Relaxed structures: Pnma CaTiO3(001) on P21/c Sr2B2O5(001)

1 cell of CaTiO3(001) on 1 of Sr2B2O5(001), with [100] along [010]; the film is strained by +1.4% and −2.0% in the plane and +0.4% along its normal. The learned potential PET-MAD placed the film on the substrate, for up to three pairs of terminations. DFT then relaxed up to 6 Å on each side of the interface, with the rest of the substrate held and the rest of the film rigid, and the same atoms of each slab alone.

The interface (16 B, 14 Ca, 82 O, 16 Sr and 14 Ti atoms), relaxed in r2SCAN+rVV10:
142
Lattice="5.3353 0 0 0 7.7226 0 0 0 56" pbc="T T F"
O 4.655 6.994 7.583
Sr 3.099 1.355 7.847
O 1.507 3.147 7.867
O 4.436 3.324 8.041
Sr 2.914 5.225 8.098
B 0.358 3.571 8.431
B 0.14 7.442 8.553
O 1.495 7.328 8.674
O 4.725 0.465 9.56
O 0.604 4.434 9.582
O 3.778 5.241 10.415
B 5.131 5.141 10.534
B 4.945 1.266 10.704
Sr 2.409 7.31 11.128
O 0.817 1.459 11.274
O 3.793 1.725 11.266
Sr 2.191 3.531 11.468
O 0.537 5.647 11.561
O 3.176 7.284 13.485
Sr 4.854 1.72 13.576
O 3.486 3.795 13.731
O 1.132 3.505 13.809
Sr 5.094 5.646 13.912
B 2.296 3.959 14.348
B 2.42 0.102 14.48
O 1.073 0.01 14.618
O 3.22 0.867 15.403
O 2.116 4.722 15.534
O 4.263 5.579 16.319
B 2.916 5.487 16.457
B 3.039 1.631 16.589
Sr 0.241 7.666 17.025
O 4.203 2.085 17.129
O 1.849 1.794 17.206
Sr 0.482 3.87 17.361
O 2.16 6.029 17.452
O 4.827 7.639 19.386
Sr 3.149 2.075 19.478
O 4.517 4.151 19.633
O 1.536 3.86 19.71
Sr 2.909 6.001 19.814
B 0.372 4.314 20.25
B 0.248 0.458 20.382
O 1.595 0.366 20.52
O 4.783 1.223 21.304
O 0.552 5.078 21.436
O 3.74 5.935 22.22
B 5.088 5.843 22.358
B 4.964 1.986 22.49
Sr 2.426 0.299 22.927
O 3.8 2.441 23.03
O 0.819 2.15 23.107
Sr 2.186 4.225 23.262
O 0.508 6.384 23.354
O 3.183 0.36 25.284
Sr 4.807 2.43 25.419
O 3.435 4.566 25.431
Sr 5.062 6.414 25.655
O 1.112 4.186 25.774
B 2.307 4.73 26.153
B 2.484 0.803 26.371
O 1.128 0.778 26.511
O 2.198 5.56 27.303
O 3.321 1.392 27.369
O 4.466 6.031 27.924
B 3.201 5.852 28.331
B 3.157 2.097 28.615
O 3.643 3.352 28.664
Sr 0.693 4.083 28.709
Sr 0.766 7.61 28.876
O 2.622 6.047 29.55
O 2.483 1.488 29.626
O 5.186 1.619 30.338
O 5.234 5.755 30.443
O 1.499 3.74 31.04
Ca 3.886 3.714 31.082
Ca 3.824 7.57 31.336
Ti 1.29 1.855 31.418
Ti 1.321 5.669 31.54
O 1.516 7.592 31.687
O 3.109 5.42 32.448
O 3.06 2.037 32.456
O 0.41 2.057 33.026
O 0.464 5.438 33.118
O 4.2 7.601 33.677
Ti 4.067 1.778 34.032
Ca 1.623 3.697 34.103
Ti 4.067 5.64 34.079
Ca 1.214 7.614 34.128
O 4.013 3.745 34.453
O 2.546 1.528 35.18
O 2.543 5.964 35.181
O 5.212 1.52 35.651
O 5.194 5.963 35.676
O 1.339 3.74 36.379
Ca 3.899 7.601 36.734
Ti 1.421 1.81 36.764
Ca 4.277 3.74 36.795
Ti 1.42 5.671 36.765
O 1.502 7.602 37.151
O 2.983 2.095 37.883
O 2.984 5.385 37.88
O 0.316 2.097 38.341
O 0.316 5.383 38.34
O 4.171 7.601 39.072
Ca 1.61 3.74 39.428
Ti 4.089 1.809 39.458
Ti 4.088 5.671 39.458
Ca 1.232 7.602 39.489
O 4.006 3.74 39.844
O 2.524 1.523 40.575
O 2.525 5.958 40.574
O 5.192 1.523 41.035
O 5.193 5.957 41.034
O 1.339 3.74 41.765
Ca 3.899 7.601 42.12
Ti 1.421 1.81 42.151
Ca 4.277 3.74 42.182
Ti 1.42 5.671 42.152
O 1.502 7.602 42.537
O 2.983 2.095 43.269
O 2.984 5.385 43.267
O 0.312 2.104 43.726
O 0.311 5.377 43.725
O 4.185 7.601 44.479
Ca 1.624 3.741 44.809
Ca 1.252 7.605 44.825
Ti 4.152 1.817 44.872
Ti 4.151 5.675 44.87
O 3.961 3.74 45.218
O 2.428 1.579 45.867
O 2.427 5.901 45.864
O 5.124 1.615 46.449
O 5.123 5.87 46.449
Ti 1.656 1.765 47.494
O 1.254 3.743 47.461
Ca 4.23 3.744 47.52
Ti 1.655 5.719 47.492
Ca 4.199 7.605 47.734
O 1.243 7.604 47.919
O 3.135 1.877 48.44
O 3.134 5.608 48.438

The strained slab of Pnma CaTiO3(001) alone (14 Ca, 42 O and 14 Ti atoms), relaxed in r2SCAN+rVV10:
70
Lattice="5.3353 0 0 0 7.7226 0 0 0 32" pbc="T T F"
O 5.085 1.752 7.018
O 5.084 5.74 7.018
O 1.642 3.745 7.557
Ca 4.023 3.746 7.735
Ca 3.986 7.607 7.947
Ti 1.224 1.861 7.968
Ti 1.224 5.63 7.968
O 1.614 7.607 8.008
O 3.088 1.999 9.003
O 3.087 5.491 9.002
O 0.446 2.047 9.595
O 0.445 5.443 9.593
O 4.255 7.606 10.248
Ti 4.056 1.816 10.595
Ca 1.626 3.748 10.632
Ti 4.056 5.685 10.593
Ca 1.25 7.608 10.642
O 4.021 3.744 10.968
O 2.553 1.519 11.719
O 2.552 5.971 11.717
O 5.217 1.537 12.205
O 5.216 5.952 12.204
O 1.349 3.745 12.917
Ti 1.431 1.814 13.303
Ca 4.288 3.745 13.334
Ti 1.431 5.676 13.304
Ca 3.909 7.606 13.273
O 1.513 7.606 13.689
O 2.994 2.1 14.421
O 2.994 5.39 14.419
O 0.327 2.101 14.88
O 0.326 5.388 14.879
O 4.182 7.606 15.61
Ti 4.099 1.814 15.996
Ca 1.621 3.745 15.966
Ti 4.099 5.676 15.997
Ca 1.242 7.606 16.027
O 4.016 3.745 16.382
O 2.534 1.528 17.114
O 2.536 5.962 17.113
O 5.202 1.528 17.573
O 5.203 5.962 17.572
O 1.349 3.745 18.304
Ti 1.431 1.814 18.689
Ca 4.288 3.745 18.721
Ti 1.431 5.676 18.69
Ca 3.909 7.606 18.659
O 1.513 7.606 19.076
O 2.994 2.1 19.808
O 2.994 5.39 19.806
O 0.322 2.109 20.265
O 0.321 5.381 20.264
O 4.195 7.606 21.017
Ca 1.635 3.746 21.348
Ti 4.162 1.822 21.411
Ti 4.161 5.679 21.409
Ca 1.262 7.609 21.364
O 3.971 3.745 21.756
O 2.438 1.584 22.405
O 2.437 5.906 22.403
O 5.135 1.62 22.987
O 5.133 5.875 22.987
Ti 1.666 1.77 24.032
O 1.264 3.748 24
Ti 1.665 5.723 24.03
Ca 4.241 3.749 24.058
Ca 4.209 7.61 24.273
O 1.254 7.609 24.458
O 3.145 1.882 24.979
O 3.145 5.613 24.977
